Relaxed structures from a DFT study of the reaction SiHCl3(g) → SiHCl2* + Cl* (dissociative adsorption; SiHCl2 goes to the C atom and Cl to the Si atom) at an atom of a step's edge and the lower terrace's nearest (bare Si and bare C) on otherwise H-covered 4H-SiC(000-1) with bilayer steps

They can include metastable forms and reference structures, such as a clean host or a free molecule. Learned potentials proposed many of the starting structures, and made any amorphous part.

A slab (C80Cl3H71Si81), relaxed in r2SCAN+rVV10 with the first 96 atoms held:
235
Lattice="12.2996 0 0 0 21.3035 0 0 0 25" pbc="T T F"
H 0 0 6
H 3.075 0 6
H 6.15 0 6
H 9.225 0 6
H 1.537 2.663 6
H 4.612 2.663 6
H 7.687 2.663 6
H 10.762 2.663 6
H 0 5.326 6
H 3.075 5.326 6
H 6.15 5.326 6
H 9.225 5.326 6
H 1.537 7.989 6
H 4.612 7.989 6
H 7.687 7.989 6
H 10.762 7.989 6
H 0 10.652 6
H 3.075 10.652 6
H 6.15 10.652 6
H 9.225 10.652 6
H 1.537 13.315 6
H 4.612 13.315 6
H 7.687 13.315 6
H 10.762 13.315 6
H 0 15.978 6
H 3.075 15.978 6
H 6.15 15.978 6
H 9.225 15.978 6
H 1.537 18.641 6
H 4.612 18.641 6
H 7.687 18.641 6
H 10.762 18.641 6
Si 0 0 7.49
Si 3.075 0 7.49
Si 6.15 0 7.49
Si 9.225 0 7.49
Si 1.537 2.663 7.49
Si 4.612 2.663 7.49
Si 7.687 2.663 7.49
Si 10.762 2.663 7.49
Si 0 5.326 7.49
Si 3.075 5.326 7.49
Si 6.15 5.326 7.49
Si 9.225 5.326 7.49
Si 1.537 7.989 7.49
Si 4.612 7.989 7.49
Si 7.687 7.989 7.49
Si 10.762 7.989 7.49
Si 0 10.652 7.49
Si 3.075 10.652 7.49
Si 6.15 10.652 7.49
Si 9.225 10.652 7.49
Si 1.537 13.315 7.49
Si 4.612 13.315 7.49
Si 7.687 13.315 7.49
Si 10.762 13.315 7.49
Si 0 15.978 7.49
Si 3.075 15.978 7.49
Si 6.15 15.978 7.49
Si 9.225 15.978 7.49
Si 1.537 18.641 7.49
Si 4.612 18.641 7.49
Si 7.687 18.641 7.49
Si 10.762 18.641 7.49
C 0 1.775 8.117
C 3.075 1.775 8.117
C 6.15 1.775 8.117
C 9.225 1.775 8.117
C 1.537 4.438 8.117
C 4.612 4.438 8.117
C 7.687 4.438 8.117
C 10.762 4.438 8.117
C 0 7.101 8.117
C 3.075 7.101 8.117
C 6.15 7.101 8.117
C 9.225 7.101 8.117
C 1.537 9.764 8.117
C 4.612 9.764 8.117
C 7.687 9.764 8.117
C 10.762 9.764 8.117
C 0 12.427 8.117
C 3.075 12.427 8.117
C 6.15 12.427 8.117
C 9.225 12.427 8.117
C 1.537 15.09 8.117
C 4.612 15.09 8.117
C 7.687 15.09 8.117
C 10.762 15.09 8.117
C 0 17.753 8.117
C 3.075 17.753 8.117
C 6.15 17.753 8.117
C 9.225 17.753 8.117
C 1.537 20.416 8.117
C 4.612 20.416 8.117
C 7.687 20.416 8.117
C 10.762 20.416 8.117
Si 0 1.78 10.003
Si 3.075 1.78 10.003
Si 6.149 1.781 10.004
Si 9.224 1.78 10.003
Si 1.539 4.44 10
Si 4.611 4.437 9.997
Si 7.688 4.437 9.997
Si 10.762 4.44 10
Si 0.001 7.102 10.001
Si 3.072 7.101 9.996
Si 6.151 7.088 10.001
Si 9.227 7.1 9.997
Si 1.535 9.762 9.998
Si 4.605 9.759 10.002
Si 7.694 9.758 10.003
Si 10.764 9.762 9.999
Si 0 12.424 9.999
Si 3.073 12.424 9.998
Si 6.15 12.425 9.997
Si 9.226 12.424 9.998
Si 1.537 15.091 10.008
Si 4.612 15.091 10.008
Si 7.687 15.091 10.008
Si 10.762 15.091 10.008
Si 0 17.748 10.014
Si 3.075 17.748 10.014
Si 6.15 17.748 10.014
Si 9.225 17.748 10.014
Si 1.537 20.424 9.986
Si 4.612 20.424 9.987
Si 7.687 20.425 9.987
Si 10.762 20.424 9.986
C 1.537 0.889 10.59
C 4.612 0.89 10.591
C 7.687 0.89 10.591
C 10.762 0.889 10.59
C 0 3.556 10.592
C 3.074 3.554 10.59
C 6.149 3.557 10.593
C 9.225 3.555 10.592
C 1.538 6.217 10.584
C 4.607 6.215 10.57
C 7.694 6.212 10.573
C 10.763 6.216 10.583
C 0 8.875 10.632
C 3.072 8.875 10.629
C 9.227 8.873 10.631
C 1.537 11.534 10.631
C 4.613 11.533 10.629
C 7.687 11.533 10.629
C 10.762 11.534 10.63
C 0 14.196 10.628
C 3.075 14.195 10.628
C 6.15 14.195 10.628
C 9.224 14.195 10.628
C 0 19.537 10.567
C 3.075 19.537 10.567
C 6.15 19.537 10.567
C 9.224 19.537 10.567
C 6.149 8.861 10.661
C 1.537 16.867 10.663
C 4.612 16.867 10.663
C 7.687 16.867 10.663
C 10.762 16.867 10.663
H 1.538 0.885 11.692
H 4.613 0.889 11.692
H 7.684 0.89 11.693
H 10.762 0.885 11.692
H 0.002 3.559 11.693
H 3.078 3.563 11.692
H 6.148 3.562 11.694
H 9.22 3.559 11.693
H 1.544 6.196 11.684
H 4.588 6.188 11.667
H 7.706 6.185 11.67
H 10.761 6.199 11.683
H 0 19.585 11.661
H 3.075 19.586 11.661
H 6.15 19.586 11.661
H 9.225 19.585 11.661
Si -0.001 8.869 12.514
Si 3.065 8.872 12.507
Si 6.145 8.943 12.522
Si 9.235 8.866 12.51
Si 1.535 11.52 12.521
Si 4.608 11.532 12.517
Si 7.691 11.531 12.516
Si 10.764 11.52 12.52
Si 0 14.178 12.517
Si 3.074 14.179 12.517
Si 6.15 14.179 12.516
Si 9.226 14.179 12.517
Si 1.537 16.847 12.565
Si 4.612 16.847 12.565
Si 7.687 16.847 12.565
Si 10.762 16.847 12.565
H 3.072 7.47 13.025
H 9.24 7.469 13.034
H 12.297 7.468 13.037
C 1.536 9.74 13.122
C 4.602 9.745 13.127
C 7.694 9.742 13.125
C 10.763 9.742 13.121
C 0 12.402 13.117
C 3.072 12.402 13.117
C 6.15 12.401 13.116
C 9.227 12.401 13.117
C 1.537 15.053 13.115
C 4.612 15.052 13.114
C 7.687 15.052 13.114
C 10.762 15.053 13.115
C 0 17.603 13.313
C 3.075 17.603 13.313
C 6.15 17.602 13.313
C 9.225 17.603 13.313
H 0 18.694 13.303
H 3.075 18.694 13.303
H 6.149 18.693 13.303
H 9.224 18.693 13.303
Cl 6.208 7.047 13.586
H 1.54 9.734 14.221
H 4.601 9.747 14.226
H 10.763 9.739 14.22
H 7.693 9.751 14.224
H -0.001 12.409 14.218
H 3.075 12.408 14.218
H 6.15 12.409 14.216
H 9.224 12.408 14.217
H 1.537 15.042 14.216
H 4.612 15.041 14.215
H 7.687 15.041 14.215
H 10.762 15.042 14.215
Si 4.201 5.327 14.275
H 0 17.302 14.369
H 3.075 17.302 14.369
H 6.15 17.301 14.369
H 9.225 17.302 14.369
Cl 5.673 3.929 14.887
Cl 3.841 6.351 16.082

A slab (C80Cl3H71Si81), relaxed in r2SCAN+rVV10 with the first 96 atoms held:
235
Lattice="12.2996 0 0 0 21.3035 0 0 0 25" pbc="T T F"
H 0 0 6
H 3.075 0 6
H 6.15 0 6
H 9.225 0 6
H 1.537 2.663 6
H 4.612 2.663 6
H 7.687 2.663 6
H 10.762 2.663 6
H 0 5.326 6
H 3.075 5.326 6
H 6.15 5.326 6
H 9.225 5.326 6
H 1.537 7.989 6
H 4.612 7.989 6
H 7.687 7.989 6
H 10.762 7.989 6
H 0 10.652 6
H 3.075 10.652 6
H 6.15 10.652 6
H 9.225 10.652 6
H 1.537 13.315 6
H 4.612 13.315 6
H 7.687 13.315 6
H 10.762 13.315 6
H 0 15.978 6
H 3.075 15.978 6
H 6.15 15.978 6
H 9.225 15.978 6
H 1.537 18.641 6
H 4.612 18.641 6
H 7.687 18.641 6
H 10.762 18.641 6
Si 0 0 7.49
Si 3.075 0 7.49
Si 6.15 0 7.49
Si 9.225 0 7.49
Si 1.537 2.663 7.49
Si 4.612 2.663 7.49
Si 7.687 2.663 7.49
Si 10.762 2.663 7.49
Si 0 5.326 7.49
Si 3.075 5.326 7.49
Si 6.15 5.326 7.49
Si 9.225 5.326 7.49
Si 1.537 7.989 7.49
Si 4.612 7.989 7.49
Si 7.687 7.989 7.49
Si 10.762 7.989 7.49
Si 0 10.652 7.49
Si 3.075 10.652 7.49
Si 6.15 10.652 7.49
Si 9.225 10.652 7.49
Si 1.537 13.315 7.49
Si 4.612 13.315 7.49
Si 7.687 13.315 7.49
Si 10.762 13.315 7.49
Si 0 15.978 7.49
Si 3.075 15.978 7.49
Si 6.15 15.978 7.49
Si 9.225 15.978 7.49
Si 1.537 18.641 7.49
Si 4.612 18.641 7.49
Si 7.687 18.641 7.49
Si 10.762 18.641 7.49
C 0 1.775 8.117
C 3.075 1.775 8.117
C 6.15 1.775 8.117
C 9.225 1.775 8.117
C 1.537 4.438 8.117
C 4.612 4.438 8.117
C 7.687 4.438 8.117
C 10.762 4.438 8.117
C 0 7.101 8.117
C 3.075 7.101 8.117
C 6.15 7.101 8.117
C 9.225 7.101 8.117
C 1.537 9.764 8.117
C 4.612 9.764 8.117
C 7.687 9.764 8.117
C 10.762 9.764 8.117
C 0 12.427 8.117
C 3.075 12.427 8.117
C 6.15 12.427 8.117
C 9.225 12.427 8.117
C 1.537 15.09 8.117
C 4.612 15.09 8.117
C 7.687 15.09 8.117
C 10.762 15.09 8.117
C 0 17.753 8.117
C 3.075 17.753 8.117
C 6.15 17.753 8.117
C 9.225 17.753 8.117
C 1.537 20.416 8.117
C 4.612 20.416 8.117
C 7.687 20.416 8.117
C 10.762 20.416 8.117
Si 0.002 1.782 10.003
Si 3.079 1.791 10.001
Si 6.146 1.791 10.003
Si 9.223 1.782 10.003
Si 1.543 4.443 10
Si 7.681 4.441 10
Si 10.764 4.438 9.999
Si 4.615 4.502 10.034
Si 0.01 7.093 9.997
Si 3.122 7.068 10.026
Si 6.102 7.056 10.018
Si 9.222 7.091 9.995
Si 1.535 9.752 9.995
Si 4.58 9.759 9.98
Si 7.709 9.762 9.978
Si 10.768 9.755 9.996
Si -0.001 12.42 9.997
Si 3.065 12.423 9.996
Si 6.147 12.421 9.993
Si 9.23 12.423 9.996
Si 1.535 15.089 10.007
Si 4.61 15.089 10.007
Si 7.686 15.089 10.007
Si 10.762 15.089 10.008
Si -0.001 17.749 10.015
Si 3.074 17.749 10.014
Si 6.149 17.749 10.014
Si 9.224 17.749 10.014
Si 1.539 20.428 9.987
Si 4.612 20.429 9.987
Si 7.686 20.427 9.987
Si 10.762 20.426 9.986
C 1.541 0.892 10.591
C 4.612 0.891 10.591
C 7.685 0.891 10.59
C 10.762 0.89 10.591
C 0.001 3.556 10.592
C 3.078 3.56 10.591
C 6.149 3.561 10.594
C 9.224 3.557 10.591
C 1.542 6.217 10.584
C 4.62 6.238 10.618
C 7.684 6.224 10.583
C 10.764 6.217 10.581
C 3.068 8.873 10.629
C 6.15 8.895 10.597
C 9.226 8.871 10.629
C 12.298 8.87 10.631
C 1.533 11.529 10.63
C 4.607 11.53 10.629
C 7.688 11.529 10.629
C 10.761 11.529 10.63
C 3.072 14.191 10.63
C 6.148 14.188 10.629
C 9.223 14.19 10.63
C 12.297 14.191 10.629
C 0 19.537 10.569
C 3.075 19.536 10.569
C 6.149 19.536 10.568
C 9.224 19.536 10.568
C 1.536 16.863 10.665
C 4.611 16.862 10.665
C 7.686 16.862 10.665
C 10.761 16.863 10.665
H 1.543 0.892 11.692
H 4.611 0.894 11.693
H 7.684 0.889 11.692
H 10.762 0.885 11.692
H 3.053 3.542 11.692
H 0.005 3.56 11.693
H 6.158 3.559 11.696
H 9.224 3.558 11.693
H 1.537 6.184 11.684
H 7.677 6.196 11.684
H 10.767 6.192 11.681
H 0 19.586 11.663
H 3.075 19.587 11.663
H 6.149 19.587 11.662
H 9.224 19.586 11.662
Si 6.122 9.07 12.38
Si 3.044 8.83 12.495
Si 9.24 8.835 12.499
Si 12.296 8.853 12.508
Si 1.526 11.501 12.516
Si 4.597 11.523 12.507
Si 7.685 11.516 12.506
Si 10.763 11.501 12.517
Si 3.071 14.165 12.515
Si 6.146 14.165 12.514
Si 9.219 14.162 12.516
Si 12.296 14.163 12.516
Si 1.535 16.833 12.564
Si 4.61 16.833 12.564
Si 7.684 16.832 12.564
Si 10.758 16.831 12.565
H 4.318 5.415 12.787
H 3.027 7.445 13.037
H 9.244 7.441 13.032
H 12.294 7.456 13.038
C 1.531 9.727 13.12
C 4.595 9.688 13.135
C 7.67 9.669 13.129
C 10.754 9.723 13.122
C 3.066 12.38 13.123
C 6.143 12.373 13.118
C 9.219 12.372 13.123
C 12.294 12.386 13.118
C 1.534 15.035 13.117
C 4.609 15.034 13.117
C 7.683 15.032 13.117
C 10.756 15.032 13.117
C 3.073 17.585 13.316
C 6.147 17.584 13.316
C 9.221 17.584 13.317
C 12.296 17.582 13.317
H 3.074 18.675 13.303
H 6.147 18.674 13.302
H 9.219 18.674 13.302
H 12.294 18.672 13.303
Si 3.991 4.949 14.153
H 1.533 9.72 14.22
H 4.648 9.714 14.229
H 7.623 9.702 14.223
H 10.758 9.721 14.221
H 3.068 12.389 14.223
H 6.144 12.39 14.218
H 9.218 12.383 14.223
H 12.295 12.394 14.219
H 1.534 15.027 14.218
H 4.61 15.027 14.217
H 7.683 15.026 14.218
H 10.758 15.025 14.218
Cl 1.97 4.8 14.44
H 3.073 17.285 14.373
H 6.147 17.285 14.373
H 9.221 17.285 14.373
H 12.297 17.283 14.374
Cl 4.808 3.103 14.52
Cl 4.755 6.264 15.531

A slab (C80Cl3H71Si81), relaxed in r2SCAN+rVV10 with the first 96 atoms held:
235
Lattice="12.2996 0 0 0 21.3035 0 0 0 25" pbc="T T F"
H 0 0 6
H 3.075 0 6
H 6.15 0 6
H 9.225 0 6
H 1.537 2.663 6
H 4.612 2.663 6
H 7.687 2.663 6
H 10.762 2.663 6
H 0 5.326 6
H 3.075 5.326 6
H 6.15 5.326 6
H 9.225 5.326 6
H 1.537 7.989 6
H 4.612 7.989 6
H 7.687 7.989 6
H 10.762 7.989 6
H 0 10.652 6
H 3.075 10.652 6
H 6.15 10.652 6
H 9.225 10.652 6
H 1.537 13.315 6
H 4.612 13.315 6
H 7.687 13.315 6
H 10.762 13.315 6
H 0 15.978 6
H 3.075 15.978 6
H 6.15 15.978 6
H 9.225 15.978 6
H 1.537 18.641 6
H 4.612 18.641 6
H 7.687 18.641 6
H 10.762 18.641 6
Si 0 0 7.49
Si 3.075 0 7.49
Si 6.15 0 7.49
Si 9.225 0 7.49
Si 1.537 2.663 7.49
Si 4.612 2.663 7.49
Si 7.687 2.663 7.49
Si 10.762 2.663 7.49
Si 0 5.326 7.49
Si 3.075 5.326 7.49
Si 6.15 5.326 7.49
Si 9.225 5.326 7.49
Si 1.537 7.989 7.49
Si 4.612 7.989 7.49
Si 7.687 7.989 7.49
Si 10.762 7.989 7.49
Si 0 10.652 7.49
Si 3.075 10.652 7.49
Si 6.15 10.652 7.49
Si 9.225 10.652 7.49
Si 1.537 13.315 7.49
Si 4.612 13.315 7.49
Si 7.687 13.315 7.49
Si 10.762 13.315 7.49
Si 0 15.978 7.49
Si 3.075 15.978 7.49
Si 6.15 15.978 7.49
Si 9.225 15.978 7.49
Si 1.537 18.641 7.49
Si 4.612 18.641 7.49
Si 7.687 18.641 7.49
Si 10.762 18.641 7.49
C 0 1.775 8.117
C 3.075 1.775 8.117
C 6.15 1.775 8.117
C 9.225 1.775 8.117
C 1.537 4.438 8.117
C 4.612 4.438 8.117
C 7.687 4.438 8.117
C 10.762 4.438 8.117
C 0 7.101 8.117
C 3.075 7.101 8.117
C 6.15 7.101 8.117
C 9.225 7.101 8.117
C 1.537 9.764 8.117
C 4.612 9.764 8.117
C 7.687 9.764 8.117
C 10.762 9.764 8.117
C 0 12.427 8.117
C 3.075 12.427 8.117
C 6.15 12.427 8.117
C 9.225 12.427 8.117
C 1.537 15.09 8.117
C 4.612 15.09 8.117
C 7.687 15.09 8.117
C 10.762 15.09 8.117
C 0 17.753 8.117
C 3.075 17.753 8.117
C 6.15 17.753 8.117
C 9.225 17.753 8.117
C 1.537 20.416 8.117
C 4.612 20.416 8.117
C 7.687 20.416 8.117
C 10.762 20.416 8.117
Si 0.002 1.782 10.002
Si 3.079 1.793 10.002
Si 6.146 1.792 10.002
Si 9.223 1.781 10.002
Si 1.547 4.443 10
Si 7.681 4.438 9.997
Si 10.764 4.438 9.998
Si 4.613 4.507 10.039
Si 6.094 7.043 10.019
Si 0.012 7.092 9.997
Si 3.131 7.06 10.028
Si 9.222 7.09 9.991
Si 1.537 9.751 9.995
Si 4.581 9.755 9.986
Si 7.704 9.758 9.983
Si 10.768 9.756 9.995
Si -0.001 12.421 9.996
Si 3.066 12.423 9.995
Si 6.146 12.422 9.992
Si 9.229 12.423 9.995
Si 1.535 15.09 10.007
Si 4.61 15.09 10.006
Si 7.686 15.09 10.006
Si 10.762 15.09 10.007
Si -0.001 17.75 10.014
Si 6.149 17.75 10.014
Si 9.224 17.749 10.014
Si 3.074 17.75 10.014
Si 1.539 20.428 9.986
Si 4.612 20.429 9.986
Si 7.686 20.428 9.986
Si 10.762 20.425 9.986
C 1.54 0.891 10.59
C 4.613 0.891 10.59
C 7.685 0.891 10.59
C 10.762 0.889 10.59
C 0.002 3.556 10.59
C 3.079 3.56 10.593
C 6.149 3.559 10.593
C 9.225 3.556 10.591
C 1.543 6.216 10.583
C 4.618 6.23 10.63
C 7.688 6.22 10.575
C 10.764 6.217 10.581
C 3.068 8.87 10.632
C 6.15 8.882 10.619
C 9.225 8.872 10.629
C 12.298 8.871 10.632
C 1.534 11.53 10.629
C 4.607 11.531 10.627
C 7.687 11.53 10.628
C 10.76 11.53 10.63
C 3.072 14.193 10.629
C 6.148 14.19 10.628
C 9.223 14.191 10.63
C 12.297 14.192 10.629
C 0 19.537 10.568
C 3.075 19.537 10.568
C 6.149 19.536 10.568
C 9.224 19.536 10.568
C 1.536 16.865 10.664
C 4.611 16.864 10.664
C 7.686 16.863 10.664
C 10.761 16.864 10.665
H 1.54 0.887 11.691
H 4.613 0.89 11.692
H 7.685 0.887 11.691
H 10.762 0.884 11.692
H 0.003 3.558 11.692
H 3.072 3.57 11.694
H 6.156 3.564 11.695
H 9.224 3.557 11.692
H 1.547 6.185 11.683
H 7.704 6.184 11.673
H 10.766 6.194 11.681
H 0 19.586 11.662
H 3.075 19.587 11.662
H 6.149 19.586 11.662
H 9.224 19.586 11.662
Si 6.123 9.073 12.405
Si 3.046 8.836 12.498
Si 9.238 8.849 12.496
Si 12.297 8.86 12.508
Si 1.527 11.509 12.515
Si 4.594 11.53 12.505
Si 7.686 11.526 12.505
Si 10.762 11.508 12.516
Si 3.07 14.171 12.514
Si 6.146 14.171 12.513
Si 9.22 14.168 12.515
Si 12.295 14.168 12.515
Si 1.535 16.838 12.563
Si 4.61 16.837 12.563
Si 7.684 16.836 12.563
Si 10.758 16.836 12.563
H 9.233 7.45 13.026
H 12.292 7.465 13.046
H 3.036 7.459 13.061
C 1.53 9.735 13.121
C 4.592 9.713 13.131
C 7.675 9.692 13.133
C 10.754 9.729 13.123
C 3.065 12.389 13.121
C 6.143 12.382 13.116
C 9.219 12.38 13.121
C 12.293 12.392 13.118
C 1.533 15.042 13.117
C 4.609 15.04 13.116
C 7.683 15.039 13.117
C 10.757 15.039 13.117
C 3.072 17.59 13.315
C 6.147 17.59 13.316
C 9.221 17.59 13.316
C 12.296 17.589 13.316
H 3.073 18.681 13.301
H 6.148 18.68 13.301
H 9.22 18.68 13.301
H 12.294 18.679 13.302
Cl 5.914 6.576 13.626
H 1.532 9.731 14.221
H 4.636 9.742 14.225
H 7.641 9.749 14.228
H 10.759 9.731 14.222
H 3.069 12.397 14.221
H 6.143 12.395 14.216
H 9.218 12.391 14.221
H 12.295 12.399 14.219
H 1.533 15.032 14.217
H 4.609 15.032 14.217
H 7.683 15.031 14.217
H 10.758 15.03 14.218
H 3.073 17.29 14.372
H 6.147 17.289 14.372
H 9.222 17.29 14.372
H 12.297 17.288 14.372
H 8.26 7.202 15.253
Si 6.851 6.845 15.446
Cl 6.704 5.111 16.487
Cl 5.922 8.342 16.471

A slab (C80Cl3H71Si81), relaxed in r2SCAN+rVV10 with the first 96 atoms held:
235
Lattice="12.2996 0 0 0 21.3035 0 0 0 25" pbc="T T F"
H 0 0 6
H 3.075 0 6
H 6.15 0 6
H 9.225 0 6
H 1.537 2.663 6
H 4.612 2.663 6
H 7.687 2.663 6
H 10.762 2.663 6
H 0 5.326 6
H 3.075 5.326 6
H 6.15 5.326 6
H 9.225 5.326 6
H 1.537 7.989 6
H 4.612 7.989 6
H 7.687 7.989 6
H 10.762 7.989 6
H 0 10.652 6
H 3.075 10.652 6
H 6.15 10.652 6
H 9.225 10.652 6
H 1.537 13.315 6
H 4.612 13.315 6
H 7.687 13.315 6
H 10.762 13.315 6
H 0 15.978 6
H 3.075 15.978 6
H 6.15 15.978 6
H 9.225 15.978 6
H 1.537 18.641 6
H 4.612 18.641 6
H 7.687 18.641 6
H 10.762 18.641 6
Si 0 0 7.49
Si 3.075 0 7.49
Si 6.15 0 7.49
Si 9.225 0 7.49
Si 1.537 2.663 7.49
Si 4.612 2.663 7.49
Si 7.687 2.663 7.49
Si 10.762 2.663 7.49
Si 0 5.326 7.49
Si 3.075 5.326 7.49
Si 6.15 5.326 7.49
Si 9.225 5.326 7.49
Si 1.537 7.989 7.49
Si 4.612 7.989 7.49
Si 7.687 7.989 7.49
Si 10.762 7.989 7.49
Si 0 10.652 7.49
Si 3.075 10.652 7.49
Si 6.15 10.652 7.49
Si 9.225 10.652 7.49
Si 1.537 13.315 7.49
Si 4.612 13.315 7.49
Si 7.687 13.315 7.49
Si 10.762 13.315 7.49
Si 0 15.978 7.49
Si 3.075 15.978 7.49
Si 6.15 15.978 7.49
Si 9.225 15.978 7.49
Si 1.537 18.641 7.49
Si 4.612 18.641 7.49
Si 7.687 18.641 7.49
Si 10.762 18.641 7.49
C 0 1.775 8.117
C 3.075 1.775 8.117
C 6.15 1.775 8.117
C 9.225 1.775 8.117
C 1.537 4.438 8.117
C 4.612 4.438 8.117
C 7.687 4.438 8.117
C 10.762 4.438 8.117
C 0 7.101 8.117
C 3.075 7.101 8.117
C 6.15 7.101 8.117
C 9.225 7.101 8.117
C 1.537 9.764 8.117
C 4.612 9.764 8.117
C 7.687 9.764 8.117
C 10.762 9.764 8.117
C 0 12.427 8.117
C 3.075 12.427 8.117
C 6.15 12.427 8.117
C 9.225 12.427 8.117
C 1.537 15.09 8.117
C 4.612 15.09 8.117
C 7.687 15.09 8.117
C 10.762 15.09 8.117
C 0 17.753 8.117
C 3.075 17.753 8.117
C 6.15 17.753 8.117
C 9.225 17.753 8.117
C 1.537 20.416 8.117
C 4.612 20.416 8.117
C 7.687 20.416 8.117
C 10.762 20.416 8.117
Si 0 1.779 10.003
Si 3.076 1.78 10.003
Si 6.15 1.78 10.003
Si 9.224 1.779 10.002
Si 1.54 4.443 10
Si 4.615 4.442 10.018
Si 7.686 4.444 10.001
Si 10.763 4.441 9.999
Si 0.001 7.104 9.996
Si 3.07 7.109 10.014
Si 6.158 7.112 10.012
Si 9.226 7.105 9.995
Si 1.536 9.761 10
Si 4.606 9.763 9.994
Si 7.692 9.766 9.993
Si 10.763 9.761 9.998
Si -0.001 12.421 9.999
Si 3.073 12.421 9.999
Si 6.149 12.419 9.999
Si 9.225 12.421 9.999
Si 1.537 15.087 10.008
Si 4.612 15.087 10.008
Si 7.686 15.087 10.008
Si 10.761 15.087 10.009
Si -0.001 17.746 10.015
Si 3.075 17.746 10.015
Si 6.149 17.745 10.015
Si 9.224 17.745 10.015
Si 1.538 20.422 9.986
Si 4.612 20.422 9.986
Si 7.687 20.422 9.986
Si 10.762 20.422 9.987
C 4.618 6.23 10.474
C 1.538 0.889 10.591
C 4.613 0.889 10.591
C 7.688 0.889 10.591
C 10.762 0.889 10.591
C 0.001 3.555 10.592
C 3.074 3.555 10.598
C 6.154 3.554 10.598
C 9.224 3.555 10.591
C 1.534 6.217 10.587
C 7.693 6.221 10.584
C 10.764 6.22 10.574
C 3.071 8.879 10.633
C 6.152 8.89 10.61
C 9.225 8.875 10.628
C 12.298 8.873 10.631
C 1.535 11.532 10.631
C 4.61 11.531 10.631
C 7.688 11.532 10.632
C 10.761 11.531 10.631
C -0.001 14.193 10.629
C 3.074 14.192 10.629
C 6.149 14.191 10.629
C 9.224 14.192 10.63
C 0 19.536 10.568
C 3.075 19.536 10.568
C 6.15 19.536 10.568
C 9.224 19.536 10.568
C 1.537 16.864 10.664
C 4.612 16.864 10.665
C 7.686 16.863 10.665
C 10.761 16.864 10.665
H 1.537 0.884 11.692
H 4.613 0.884 11.692
H 7.688 0.885 11.692
H 10.761 0.885 11.693
H 9.216 3.549 11.693
H 0.003 3.555 11.694
H 3.067 3.554 11.699
H 6.161 3.554 11.699
H 1.529 6.198 11.686
H 7.687 6.21 11.684
H 10.768 6.222 11.672
H 0 19.583 11.662
H 3.075 19.583 11.662
H 6.15 19.583 11.662
H 9.224 19.583 11.662
Si 3.065 8.85 12.512
Si 6.131 8.867 12.477
Si 9.229 8.856 12.505
Si 12.296 8.861 12.512
Si 1.534 11.508 12.521
Si 4.608 11.506 12.519
Si 7.681 11.5 12.52
Si 10.76 11.509 12.521
Si 3.073 14.166 12.517
Si 6.148 14.163 12.517
Si 9.221 14.163 12.518
Si 12.298 14.167 12.517
Si 1.536 16.836 12.565
Si 4.612 16.835 12.565
Si 7.685 16.834 12.565
Si 10.76 16.835 12.565
H 3.063 7.444 13.02
H 9.25 7.448 13.012
H 12.288 7.456 13.032
C 1.532 9.727 13.122
C 4.601 9.716 13.125
C 7.681 9.698 13.124
C 10.758 9.728 13.121
C 3.072 12.388 13.119
C 6.147 12.382 13.119
C 9.219 12.383 13.12
C 12.297 12.391 13.118
C 1.536 15.042 13.116
C 4.611 15.04 13.116
C 7.684 15.04 13.116
C 10.759 15.04 13.116
H 10.528 5.094 13.345
C 3.074 17.592 13.315
C 6.149 17.591 13.315
C 9.223 17.591 13.315
C 12.298 17.591 13.315
H 3.076 18.682 13.302
H 6.149 18.682 13.302
H 9.221 18.682 13.302
H 12.296 18.682 13.302
H 1.531 9.728 14.222
H 4.614 9.72 14.223
H 7.675 9.702 14.223
H 10.756 9.726 14.221
H 3.072 12.398 14.219
H 6.146 12.395 14.22
H 9.221 12.394 14.22
H 12.297 12.4 14.219
H 1.536 15.032 14.216
H 4.611 15.03 14.217
H 7.685 15.03 14.217
H 10.76 15.03 14.217
Cl 7.81 4.95 14.317
H 3.074 17.292 14.371
H 6.149 17.292 14.372
H 9.223 17.292 14.372
H 12.298 17.292 14.371
Si 9.819 4.913 14.614
Cl 10.334 3.097 15.379
Cl 10.357 6.369 15.923
